Relaxed structures: Fm-3m KBr(110) on P63/mmc BaNiO3(11-20)

3 cells of KBr(110) on 2 of BaNiO3(11-20), with [1-10] along [0001]; the film is strained by +2.9% and −0.9% in the plane and −1.5% along its normal. The learned potential PET-MAD placed the film on the substrate, for up to three pairs of terminations. DFT then relaxed up to 6 Å on each side of the interface, with the rest of the substrate held and the rest of the film rigid, and the same atoms of each slab alone.

The interface (32 Ba, 24 Br, 24 K, 32 Ni and 96 O atoms), relaxed in r2SCAN+rVV10:
208
Lattice="4.7635 0 0 0 19.4529 0 0 0 53.76" pbc="T T F"
O 3.559 0.714 6.794
O 1.175 9.013 6.793
O 3.559 10.441 6.794
O 1.175 18.739 6.793
Ni 2.368 0.001 7.969
Ni 4.75 0.001 7.969
O 1.179 1.463 8.009
Ba 3.561 2.979 8.038
Ba 1.193 6.75 8.034
O 3.559 8.264 8.008
Ni 2.368 9.727 7.969
Ni 4.75 9.727 7.969
O 1.179 11.19 8.009
Ba 3.561 12.706 8.038
Ba 1.193 16.477 8.034
O 3.559 17.99 8.008
O 3.561 0.742 9.267
O 1.179 8.983 9.269
O 3.561 10.468 9.267
O 1.179 18.71 9.269
O 1.192 4.148 9.368
O 3.573 5.578 9.37
O 1.192 13.874 9.368
O 3.573 15.304 9.37
Ni 0.001 4.863 10.643
Ni 2.382 4.864 10.643
Ni 0.001 14.59 10.643
Ni 2.382 14.59 10.643
O 3.572 3.42 10.662
O 1.192 6.306 10.665
O 3.572 13.147 10.662
O 1.192 16.033 10.665
Ba 1.184 1.584 10.784
Ba 3.575 8.141 10.784
Ba 1.184 11.31 10.784
Ba 3.575 17.867 10.784
O 1.192 4.156 11.896
O 3.574 5.57 11.896
O 1.192 13.883 11.896
O 3.574 15.296 11.896
O 3.573 0.721 12.323
O 1.191 9.005 12.323
O 3.573 10.447 12.323
O 1.191 18.732 12.323
Ni 0 0 13.572
Ni 2.382 0 13.572
O 1.191 1.442 13.572
Ba 3.573 3.242 13.572
Ba 1.191 6.484 13.572
O 3.573 8.284 13.572
Ni 0 9.726 13.572
Ni 2.382 9.726 13.572
O 1.191 11.168 13.572
Ba 3.573 12.969 13.572
Ba 1.191 16.211 13.572
O 3.573 18.011 13.572
O 3.573 0.721 14.821
O 1.191 9.005 14.821
O 3.573 10.447 14.821
O 1.191 18.732 14.821
O 1.191 4.142 15.131
O 3.573 5.584 15.131
O 1.191 13.869 15.131
O 3.573 15.311 15.131
Ba 1.191 1.621 16.38
O 3.573 3.421 16.38
Ni 0 4.863 16.38
Ni 2.382 4.863 16.38
O 1.191 6.305 16.38
Ba 3.573 8.105 16.38
Ba 1.191 11.348 16.38
O 3.573 13.148 16.38
Ni 0 14.59 16.38
Ni 2.382 14.59 16.38
O 1.191 16.032 16.38
Ba 3.573 17.832 16.38
O 1.191 4.142 17.629
O 3.573 5.584 17.629
O 1.191 13.869 17.629
O 3.573 15.311 17.629
O 3.573 0.721 17.939
O 1.191 9.005 17.939
O 3.573 10.447 17.939
O 1.191 18.732 17.939
Ni 0 0 19.188
Ni 2.382 0 19.188
O 1.191 1.442 19.188
Ba 3.573 3.242 19.188
Ba 1.191 6.484 19.188
O 3.573 8.284 19.188
Ni 0 9.726 19.188
Ni 2.382 9.726 19.188
O 1.191 11.168 19.188
Ba 3.573 12.969 19.188
Ba 1.191 16.211 19.188
O 3.573 18.011 19.188
O 3.573 0.721 20.436
O 1.191 9.005 20.436
O 3.573 10.447 20.436
O 1.191 18.732 20.436
O 1.191 4.142 20.747
O 3.573 5.584 20.747
O 1.191 13.869 20.747
O 3.573 15.311 20.747
Ba 1.191 1.621 21.995
O 3.573 3.421 21.995
Ni 0 4.863 21.995
Ni 2.382 4.863 21.995
O 1.191 6.305 21.995
Ba 3.573 8.105 21.995
Ba 1.191 11.348 21.995
O 3.573 13.148 21.995
Ni 0 14.59 21.995
Ni 2.382 14.59 21.995
O 1.191 16.032 21.995
Ba 3.573 17.832 21.995
O 1.191 4.142 23.244
O 3.573 5.584 23.244
O 1.191 13.869 23.244
O 3.573 15.311 23.244
O 3.558 0.709 23.609
O 1.196 9.021 23.578
O 3.58 10.449 23.593
O 1.178 18.74 23.619
O 1.177 1.444 24.832
Ba 3.559 3.269 24.791
Ba 1.183 6.459 24.777
O 3.58 8.285 24.786
Ni 0.008 9.728 24.83
Ni 2.387 9.727 24.828
Ba 3.603 12.995 24.822
Ba 1.208 16.177 24.836
Ni 2.369 0.001 24.86
Ni 4.749 0 24.858
O 1.198 11.154 24.851
O 3.559 18.025 24.867
O 3.56 0.726 26.124
O 1.199 8.993 26.087
O 3.577 10.423 26.079
O 1.176 18.751 26.111
O 1.178 4.155 26.321
O 3.565 5.582 26.304
O 1.233 13.855 26.322
O 3.613 15.336 26.345
Ba 3.564 7.96 27.409
Ba 1.155 1.77 27.477
O 3.613 13.135 27.54
O 3.56 3.421 27.592
Ni 2.37 4.877 27.592
Ni 4.752 4.877 27.598
O 1.179 6.332 27.584
Ni 0.038 14.566 27.602
Ni 2.425 14.569 27.605
O 1.229 16.013 27.631
Ba 3.586 17.65 27.632
Ba 1.27 11.495 27.651
O 1.184 4.167 28.787
O 3.558 5.605 28.804
O 1.232 13.813 28.769
O 3.615 15.273 28.827
Br 3.741 10.087 29.81
Br 1.232 18.914 29.884
K 3.382 3.215 30.362
K 1.165 6.842 30.365
K 1.061 15.514 30.586
Br 0.979 4.317 31.949
Br 3.388 14.858 33.071
K 3.385 11.406 33.168
Br 3.292 8.216 33.251
K 3.338 18.143 33.353
Br 3.358 1.714 33.458
K 3.358 5.025 33.705
K 0.97 1.83 35.613
Br 0.97 5.072 35.613
K 0.97 8.314 35.613
Br 0.97 11.556 35.613
K 0.97 14.798 35.613
Br 0.97 18.041 35.613
Br 3.351 1.83 37.891
K 3.351 5.072 37.891
Br 3.351 8.314 37.891
K 3.351 11.556 37.891
Br 3.351 14.798 37.891
K 3.351 18.041 37.891
K 0.97 1.83 40.17
Br 0.97 5.072 40.17
K 0.97 8.314 40.17
Br 0.97 11.556 40.17
K 0.97 14.798 40.17
Br 0.97 18.041 40.17
Br 3.351 1.83 42.449
K 3.351 5.072 42.449
Br 3.351 8.314 42.449
K 3.351 11.556 42.449
Br 3.351 14.798 42.449
K 3.351 18.041 42.449
Br 0.968 5.075 44.745
Br 0.968 11.56 44.745
Br 0.968 18.044 44.745
K 0.975 1.831 44.78
K 0.975 8.315 44.78
K 0.975 14.8 44.78
K 3.347 5.068 46.905
K 3.347 11.552 46.905
K 3.347 18.037 46.905
Br 3.362 1.828 46.969
Br 3.362 8.313 46.969
Br 3.362 14.797 46.969

The strained slab of Fm-3m KBr(110) alone (24 Br and 24 K atoms), relaxed in r2SCAN+rVV10:
48
Lattice="4.7635 0 0 0 19.4529 0 0 0 30.24" pbc="T T F"
Br 0.944 5.149 7.185
Br 0.948 11.635 7.173
Br 0.949 18.121 7.171
K 0.924 1.902 7.253
K 0.929 8.393 7.254
K 0.934 14.878 7.25
Br 3.313 1.913 9.422
K 3.324 5.162 9.376
Br 3.315 8.405 9.425
K 3.324 11.639 9.365
Br 3.318 14.883 9.422
K 3.327 18.124 9.361
K 0.935 1.914 11.713
Br 0.935 5.156 11.713
K 0.935 8.398 11.713
Br 0.935 11.64 11.713
K 0.935 14.882 11.713
Br 0.935 18.125 11.713
Br 3.317 1.914 13.992
K 3.317 5.156 13.992
Br 3.317 8.398 13.992
K 3.317 11.64 13.992
Br 3.317 14.882 13.992
K 3.317 18.125 13.992
K 0.935 1.914 16.271
Br 0.935 5.156 16.271
K 0.935 8.398 16.271
Br 0.935 11.64 16.271
K 0.935 14.882 16.271
Br 0.935 18.125 16.271
Br 3.317 1.914 18.549
K 3.317 5.156 18.549
Br 3.317 8.398 18.549
K 3.317 11.64 18.549
Br 3.317 14.882 18.549
K 3.317 18.125 18.549
Br 0.933 5.159 20.845
Br 0.933 11.644 20.845
Br 0.933 18.128 20.845
K 0.941 1.915 20.88
K 0.941 8.399 20.88
K 0.941 14.884 20.88
K 3.313 5.152 23.005
K 3.313 11.636 23.005
K 3.313 18.121 23.005
Br 3.327 1.912 23.069
Br 3.327 8.397 23.069
Br 3.327 14.881 23.069
